Relaxed surfaces of YIrGe2 (Immm)

Miller indices refer to the conventional cell with roughly a = 4.3 Å, b = 8.8 Å, c = 16.1 Å. A slab's termination, or an adsorbate's site, needn't be the most stable one. Unless it was free, the lattice is the bulk crystal's, which may come from another functional.

A (100) slab with O added as an adsorbate (32 Ge, 16 Ir, 1 O and 16 Y atoms), relaxed in RPBE with the first 32 atoms held:
65
Lattice="8.9652 0 0 0 16.2477 0 0 0 21.7859" pbc="T T F"
Ge 3.142 3.384 6.134
Ge 5.823 3.384 6.134
Ge 3.142 12.864 6.134
Ge 5.823 12.864 6.134
Ge 4.483 6.722 6.183
Ge 4.483 9.526 6.183
Ge 0 6.739 6.294
Ge 0 9.509 6.294
Y 0 3.626 6.475
Y 0 12.622 6.475
Ir 2.242 5.781 6.61
Ir 6.724 5.781 6.61
Ir 2.242 10.466 6.61
Ir 6.724 10.466 6.61
Y 2.226 0 6.796
Y 6.739 0 6.796
Ge 4.483 1.306 8.422
Ir 2.251 2.383 8.413
Ir 6.715 2.383 8.413
Ir 2.251 13.865 8.413
Ir 6.715 13.865 8.413
Ge 4.483 14.942 8.422
Ge 0 1.288 8.485
Y 4.483 4.802 8.543
Y 2.296 8.124 8.461
Y 6.669 8.124 8.461
Y 4.483 11.446 8.543
Ge 0 14.959 8.485
Ge 1.392 4.874 8.694
Ge 7.573 4.874 8.694
Ge 1.392 11.374 8.694
Ge 7.573 11.374 8.694
Ge 4.483 6.945 10.433
Ge 3.133 3.302 10.604
Ge 5.832 3.302 10.604
Ge 3.089 13.024 10.589
Ge 5.876 13.024 10.589
Y 0 3.345 10.728
Y 0 12.982 10.725
Y 2.201 0.074 10.82
Y 6.765 0.074 10.82
Ge 4.483 9.493 10.776
Ir 2.252 5.771 10.861
Ir 6.713 5.771 10.861
Ge 0 6.892 10.875
Ir 2.225 10.556 10.918
Ir 6.74 10.556 10.918
Ge 0 9.467 11.11
Ir 2.24 14.01 12.643
Ir 6.726 14.01 12.643
Ir 2.22 2.477 12.684
Ir 6.745 2.477 12.684
Y 2.631 7.973 12.656
Y 6.334 7.973 12.656
Y 4.483 11.842 12.811
Y 4.483 5.027 12.876
Ge 4.483 14.976 12.912
Ge 4.483 1.607 12.995
Ge 0 1.498 13.144
Ge 1.33 4.808 13.129
Ge 7.635 4.808 13.129
Ge 1.349 11.626 13.138
Ge 7.616 11.626 13.138
Ge 0 14.956 13.065
O 4.483 7.195 13.565

A (100) slab with O added as an adsorbate (32 Ge, 16 Ir, 1 O and 16 Y atoms), relaxed in RPBE with the first 32 atoms held:
65
Lattice="8.9652 0 0 0 16.2477 0 0 0 21.7859" pbc="T T F"
Ge 3.142 3.384 6.134
Ge 5.823 3.384 6.134
Ge 3.142 12.864 6.134
Ge 5.823 12.864 6.134
Ge 4.483 6.722 6.183
Ge 4.483 9.526 6.183
Ge 0 6.739 6.294
Ge 0 9.509 6.294
Y 0 3.626 6.475
Y 0 12.622 6.475
Ir 2.242 5.781 6.61
Ir 6.724 5.781 6.61
Ir 2.242 10.466 6.61
Ir 6.724 10.466 6.61
Y 2.226 0 6.796
Y 6.739 0 6.796
Ge 4.483 1.306 8.422
Ir 2.251 2.383 8.413
Ir 6.715 2.383 8.413
Ir 2.251 13.865 8.413
Ir 6.715 13.865 8.413
Ge 4.483 14.942 8.422
Ge 0 1.288 8.485
Y 4.483 4.802 8.543
Y 2.296 8.124 8.461
Y 6.669 8.124 8.461
Y 4.483 11.446 8.543
Ge 0 14.959 8.485
Ge 1.392 4.874 8.694
Ge 7.573 4.874 8.694
Ge 1.392 11.374 8.694
Ge 7.573 11.374 8.694
Ge 3.1 3.255 10.589
Ge 5.864 3.254 10.59
Ge 4.481 6.836 10.611
Ge 4.481 9.411 10.611
Ge 3.1 12.993 10.589
Ge 5.864 12.994 10.59
Y 0 3.306 10.73
Y 0 12.942 10.73
Y 2.207 0 10.822
Y 6.757 0 10.823
Ir 2.237 5.727 10.89
Ir 6.725 5.725 10.889
Ir 2.237 10.521 10.89
Ir 6.725 10.522 10.889
Ge 8.963 6.832 10.965
Ge 8.963 9.416 10.965
Ir 2.231 2.352 12.664
Ir 6.733 2.351 12.665
Y 2.652 8.124 12.706
Y 6.311 8.124 12.706
Ir 2.231 13.896 12.664
Ir 6.733 13.897 12.665
Y 4.482 4.598 12.782
Y 4.482 11.65 12.782
Ge 4.482 1.424 12.969
Ge 4.482 14.823 12.969
Ge -0.001 1.405 13.107
Ge 1.344 4.725 13.132
Ge 7.619 4.725 13.132
Ge 1.344 11.523 13.132
Ge 7.619 11.523 13.132
Ge -0.001 14.843 13.107
O 4.482 8.124 13.729

A (100) slab (32 Ge, 16 Ir and 16 Y atoms), relaxed in RPBE with the first 32 atoms held:
64
Lattice="8.9652 0 0 0 16.2477 0 0 0 21.7859" pbc="T T F"
Ge 3.142 3.384 6.134
Ge 5.823 3.384 6.134
Ge 3.142 12.864 6.134
Ge 5.823 12.864 6.134
Ge 4.483 6.722 6.183
Ge 4.483 9.526 6.183
Ge 0 6.739 6.294
Ge 0 9.509 6.294
Y 0 3.626 6.475
Y 0 12.622 6.475
Ir 2.242 5.781 6.61
Ir 6.724 5.781 6.61
Ir 2.242 10.466 6.61
Ir 6.724 10.466 6.61
Y 2.226 0 6.796
Y 6.739 0 6.796
Ge 4.483 1.306 8.422
Ir 2.251 2.383 8.413
Ir 6.715 2.383 8.413
Ir 2.251 13.865 8.413
Ir 6.715 13.865 8.413
Ge 4.483 14.942 8.422
Ge 0 1.288 8.485
Y 4.483 4.802 8.543
Y 2.296 8.124 8.461
Y 6.669 8.124 8.461
Y 4.483 11.446 8.543
Ge 0 14.959 8.485
Ge 1.392 4.874 8.694
Ge 7.573 4.874 8.694
Ge 1.392 11.374 8.694
Ge 7.573 11.374 8.694
Ge 3.09 3.251 10.59
Ge 5.875 3.251 10.59
Ge 3.091 12.997 10.591
Ge 5.874 12.997 10.591
Y 0 3.323 10.741
Y 0 12.927 10.74
Y 2.191 -0.001 10.823
Y 6.774 -0.001 10.823
Ge 4.483 6.835 10.804
Ge 4.483 9.416 10.81
Ir 2.231 5.743 10.874
Ir 6.734 5.743 10.874
Ge 0 6.819 10.857
Ge 0 9.433 10.864
Ir 2.231 10.507 10.874
Ir 6.734 10.507 10.874
Y 2.252 8.124 12.492
Y 6.714 8.124 12.492
Ir 2.24 2.344 12.676
Ir 6.725 2.344 12.676
Ir 2.241 13.906 12.677
Ir 6.724 13.906 12.677
Y 4.483 4.491 12.813
Y 4.483 11.763 12.816
Ge 4.483 1.386 12.998
Ge 4.483 14.865 13.001
Ge 0 1.415 13.112
Ge 0 14.835 13.114
Ge 1.34 4.742 13.15
Ge 7.625 4.742 13.15
Ge 1.341 11.508 13.151
Ge 7.624 11.508 13.151
